Relaxed surfaces of CsTa8Te12 (P-1)

Miller indices refer to the conventional cell with roughly a = 7.0 Å, b = 10.4 Å, c = 10.7 Å, alpha = 77.3°, beta = 90.0°, gamma = 80.3°. A slab's termination, or an adsorbate's site, needn't be the most stable one. Unless it was free, the lattice is the bulk crystal's, which may come from another functional.

A (001) slab with O added as an adsorbate (2 Cs, 1 O, 16 Ta and 24 Te atoms), relaxed in RPBE with the first 37 atoms held:
43
Lattice="10.5381 0 0 -2.4025 14.0338 0 0 0 27.4156" pbc="T T F"
Cs 0.885 0.151 7.345
Te 9.064 1.563 10.006
Te 8.488 5.071 10
Te 7.892 8.565 9.999
Te 7.266 12.065 10.006
Te 1.552 3.872 10.725
Te 0.951 7.384 10.731
Te 0.35 10.895 10.725
Te 2.179 0.37 10.769
Te 5.243 2.702 10.755
Te 4.639 6.209 10.755
Te 4.039 9.719 10.755
Te 3.443 13.228 10.755
Ta 7.884 3.159 12.015
Ta 7.283 6.664 12.012
Ta 6.684 10.165 12.013
Ta 6.081 13.679 12.019
Ta 0.159 1.841 12.287
Ta -0.444 5.321 12.278
Ta -1.051 8.865 12.278
Ta -1.64 12.345 12.286
Ta 3.154 2.361 12.638
Ta 2.55 5.841 12.629
Ta 1.947 9.371 12.629
Ta 1.358 12.851 12.638
Ta 5.964 1.018 12.904
Ta 5.363 4.524 12.901
Ta 4.764 8.037 12.896
Ta 4.161 11.551 12.903
Te 0.531 7.312 14.147
Te 1.758 0.298 14.185
Te 8.608 1.473 14.16
Te 1.157 3.81 14.19
Te 8.004 4.98 14.16
Te 7.402 8.488 14.161
Te -0.043 10.821 14.191
Te 6.806 11.997 14.16
Te 4.163 6.122 14.94
Te 3.563 9.641 14.941
O 5.798 0.996 14.963
Te 4.576 2.821 14.984
Te 2.848 12.891 14.982
Cs 1.723 7.516 17.585

A (001) slab with O added as an adsorbate (2 Cs, 1 O, 16 Ta and 24 Te atoms), relaxed in RPBE with the first 37 atoms held:
43
Lattice="10.5381 0 0 -2.4025 14.0338 0 0 0 27.4156" pbc="T T F"
Cs 0.885 0.151 7.345
Te 9.064 1.563 10.006
Te 8.488 5.071 10
Te 7.892 8.565 9.999
Te 7.266 12.065 10.006
Te 1.552 3.872 10.725
Te 0.951 7.384 10.731
Te 0.35 10.895 10.725
Te 2.179 0.37 10.769
Te 5.243 2.702 10.755
Te 4.639 6.209 10.755
Te 4.039 9.719 10.755
Te 3.443 13.228 10.755
Ta 7.884 3.159 12.015
Ta 7.283 6.664 12.012
Ta 6.684 10.165 12.013
Ta 6.081 13.679 12.019
Ta 0.159 1.841 12.287
Ta -0.444 5.321 12.278
Ta -1.051 8.865 12.278
Ta -1.64 12.345 12.286
Ta 3.154 2.361 12.638
Ta 2.55 5.841 12.629
Ta 1.947 9.371 12.629
Ta 1.358 12.851 12.638
Ta 5.964 1.018 12.904
Ta 5.363 4.524 12.901
Ta 4.764 8.037 12.896
Ta 4.161 11.551 12.903
Te 0.531 7.312 14.147
Te 1.758 0.298 14.185
Te 8.608 1.473 14.16
Te 1.157 3.81 14.19
Te 8.004 4.98 14.16
Te 7.402 8.488 14.161
Te -0.043 10.821 14.191
Te 6.806 11.997 14.16
Te 4.761 2.614 14.916
Te 4.165 6.12 14.905
Te 3.558 9.644 14.906
Te 2.957 13.15 14.918
O 0.341 7.281 16.036
Cs 2.036 7.552 18.047

A (001) slab with O added as an adsorbate (2 Cs, 1 O, 16 Ta and 24 Te atoms), relaxed in RPBE with the first 37 atoms held:
43
Lattice="10.5381 0 0 -2.4025 14.0338 0 0 0 27.4156" pbc="T T F"
Cs 0.885 0.151 7.345
Te 9.064 1.563 10.006
Te 8.488 5.071 10
Te 7.892 8.565 9.999
Te 7.266 12.065 10.006
Te 1.552 3.872 10.725
Te 0.951 7.384 10.731
Te 0.35 10.895 10.725
Te 2.179 0.37 10.769
Te 5.243 2.702 10.755
Te 4.639 6.209 10.755
Te 4.039 9.719 10.755
Te 3.443 13.228 10.755
Ta 7.884 3.159 12.015
Ta 7.283 6.664 12.012
Ta 6.684 10.165 12.013
Ta 6.081 13.679 12.019
Ta 0.159 1.841 12.287
Ta -0.444 5.321 12.278
Ta -1.051 8.865 12.278
Ta -1.64 12.345 12.286
Ta 3.154 2.361 12.638
Ta 2.55 5.841 12.629
Ta 1.947 9.371 12.629
Ta 1.358 12.851 12.638
Ta 5.964 1.018 12.904
Ta 5.363 4.524 12.901
Ta 4.764 8.037 12.896
Ta 4.161 11.551 12.903
Te 0.531 7.312 14.147
Te 1.758 0.298 14.185
Te 8.608 1.473 14.16
Te 1.157 3.81 14.19
Te 8.004 4.98 14.16
Te 7.402 8.488 14.161
Te -0.043 10.821 14.191
Te 6.806 11.997 14.16
Te 4.761 2.612 14.915
Te 4.168 6.133 14.908
Te 3.553 9.636 14.909
Te 2.958 13.144 14.918
O 0.959 3.868 16.077
Cs 1.289 5.884 17.771

A (001) slab (2 Cs, 16 Ta and 24 Te atoms), relaxed in RPBE with the first 37 atoms held:
42
Lattice="10.5381 0 0 -2.4025 14.0338 0 0 0 27.4156" pbc="T T F"
Cs 0.885 0.151 7.345
Te 9.064 1.563 10.006
Te 8.488 5.071 10
Te 7.892 8.565 9.999
Te 7.266 12.065 10.006
Te 1.552 3.872 10.725
Te 0.951 7.384 10.731
Te 0.35 10.895 10.725
Te 2.179 0.37 10.769
Te 5.243 2.702 10.755
Te 4.639 6.209 10.755
Te 4.039 9.719 10.755
Te 3.443 13.228 10.755
Ta 7.884 3.159 12.015
Ta 7.283 6.664 12.012
Ta 6.684 10.165 12.013
Ta 6.081 13.679 12.019
Ta 0.159 1.841 12.287
Ta -0.444 5.321 12.278
Ta -1.051 8.865 12.278
Ta -1.64 12.345 12.286
Ta 3.154 2.361 12.638
Ta 2.55 5.841 12.629
Ta 1.947 9.371 12.629
Ta 1.358 12.851 12.638
Ta 5.964 1.018 12.904
Ta 5.363 4.524 12.901
Ta 4.764 8.037 12.896
Ta 4.161 11.551 12.903
Te 0.531 7.312 14.147
Te 1.758 0.298 14.185
Te 8.608 1.473 14.16
Te 1.157 3.81 14.19
Te 8.004 4.98 14.16
Te 7.402 8.488 14.161
Te -0.043 10.821 14.191
Te 6.806 11.997 14.16
Te 4.76 2.612 14.915
Te 4.181 6.119 14.91
Te 3.577 9.651 14.91
Te 2.955 13.151 14.916
Cs 1.817 7.527 17.554
